Relaxed structures: Zn0.4375Cd0.5625Se/Cd0.375Mg0.625S0.125Se0.875 on Zn0.5Cd0.5Se(001)

Each layer is strained to the substrate's lattice, and an alloy is one quasirandom cell.

Bulk Cd0.375Mg0.625S0.125Se0.875, strained in its (001) plane (6 Cd, 10 Mg, 2 S and 14 Se atoms), relaxed in r2SCAN+rVV10:
32
Lattice="8.317 0 0 0 8.317 0 0 0 12.1659" pbc="T T T"
Cd 4.223 8.278 0.818
Cd 8.256 8.301 0.838
Mg 4.22 4.166 0.863
Cd 8.255 4.181 0.867
Se 2.131 4.161 2.338
S 6.174 4.164 2.351
Se 2.083 8.313 2.37
S 6.238 8.312 2.392
Mg 6.232 2.083 3.709
Mg 6.23 6.235 3.713
Mg 2.085 2.083 3.828
Mg 2.087 6.234 3.828
Se 8.288 6.168 5.236
Se 4.189 2.078 5.288
Se 8.287 2.137 5.255
Se 4.188 6.24 5.277
Mg 4.162 4.161 6.779
Mg 8.316 4.161 6.827
Mg 4.16 8.314 6.779
Cd 8.307 8.303 6.792
Se 2.091 4.228 8.298
Se 6.229 4.23 8.291
Se 2.134 8.268 8.346
Se 6.175 8.258 8.346
Cd 6.219 2.103 9.836
Cd 2.105 2.104 9.872
Mg 2.087 6.235 9.907
Mg 6.23 6.227 9.893
Se 8.303 2.09 11.437
Se 4.172 6.159 11.413
Se 8.305 6.234 11.369
Se 4.18 2.13 11.5

A superlattice of the two layers (23 Cd, 15 Mg, 4 S, 44 Se and 10 Zn atoms), relaxed in r2SCAN:
96
Lattice="8.317 0 0 0 8.317 0 0 0 36.058" pbc="T T T"
Zn 0.015 0.026 0.637
Cd 4.145 0.021 0.648
Zn 0.011 4.131 0.66
Cd 4.14 4.13 0.71
Se 6.354 0 2.067
Se 1.965 0.096 2.132
Se 6.364 4.156 2.123
Se 1.944 4.05 2.19
Zn 2.002 2.047 3.632
Cd 6.29 2.055 3.699
Cd 2.019 6.252 3.659
Cd 6.308 6.26 3.695
Se 4.015 2.071 5.048
Se 0.128 1.953 5.221
Se 4.152 6.233 5.201
Se 0.014 6.353 5.368
Cd 0.037 4.107 6.73
Cd 4.091 4.1 6.745
Zn 0.036 0.039 6.77
Cd 4.101 0.046 6.753
Se 6.345 0.122 8.175
Se 1.951 0.001 8.309
Se 6.238 4.04 8.279
Se 2.048 4.158 8.414
Zn 2.012 2.053 9.695
Zn 6.313 2.052 9.692
Zn 2.003 6.265 9.703
Cd 6.31 6.268 9.692
Se 4.158 2.039 10.906
Se 4.038 6.258 11.038
Se 0.007 2.068 11.156
Se 0.12 6.246 11.282
Cd 4.092 4.101 12.532
Zn 0.042 0.039 12.596
Cd 4.098 0.042 12.6
Zn 0.038 4.118 12.571
Se 6.325 4.151 13.93
Se 6.338 0.007 13.972
Se 1.964 0.12 14.147
Se 1.969 4.025 14.107
Cd 6.266 6.225 15.542
Zn 2.046 2.083 15.627
Cd 6.255 2.093 15.571
Cd 2.056 6.219 15.583
Se 0.078 2.091 17.101
Se 4.065 2.132 17.052
Se 4.182 6.176 17.15
Se 8.295 6.237 17.199
Cd 4.199 0.024 18.654
Cd 8.269 0.039 18.749
Mg 4.215 4.126 18.668
Cd 8.275 4.133 18.76
S 6.207 0.026 20.245
Se 2.17 4.146 20.199
S 6.149 4.132 20.18
Se 2.102 0.017 20.266
Mg 6.208 6.224 21.524
Mg 6.208 2.095 21.583
Mg 2.103 2.102 21.716
Mg 2.103 6.221 21.675
Se 8.277 6.169 23.044
Se 8.282 2.144 23.098
Se 4.197 6.239 23.118
Se 4.192 2.088 23.173
Mg 4.17 4.182 24.635
Mg 8.312 4.176 24.646
Mg 4.168 8.305 24.622
Cd 8.311 8.297 24.623
Se 2.088 4.23 26.124
Se 6.237 4.234 26.125
Se 2.142 8.263 26.177
Se 6.178 8.259 26.179
Cd 2.12 2.105 27.704
Cd 6.211 2.104 27.673
Mg 2.114 6.229 27.73
Mg 6.218 6.228 27.713
Se 8.311 6.238 29.155
Se 8.307 2.084 29.252
Se 4.181 6.169 29.254
Se 4.184 2.142 29.358
Cd 8.265 4.193 30.819
Cd 4.227 8.282 30.847
Cd 8.261 8.287 30.808
Mg 4.242 4.189 30.88
Se 2.117 4.177 32.314
S 6.218 4.182 32.344
Se 2.061 8.3 32.369
S 6.27 8.293 32.396
Mg 6.292 2.09 33.668
Mg 6.298 6.225 33.74
Mg 2.039 2.097 33.784
Mg 2.04 6.221 33.831
Se 4.192 2.096 35.102
Se 4.183 6.216 35.166
Se 8.295 2.088 35.301
Se 8.315 6.226 35.365
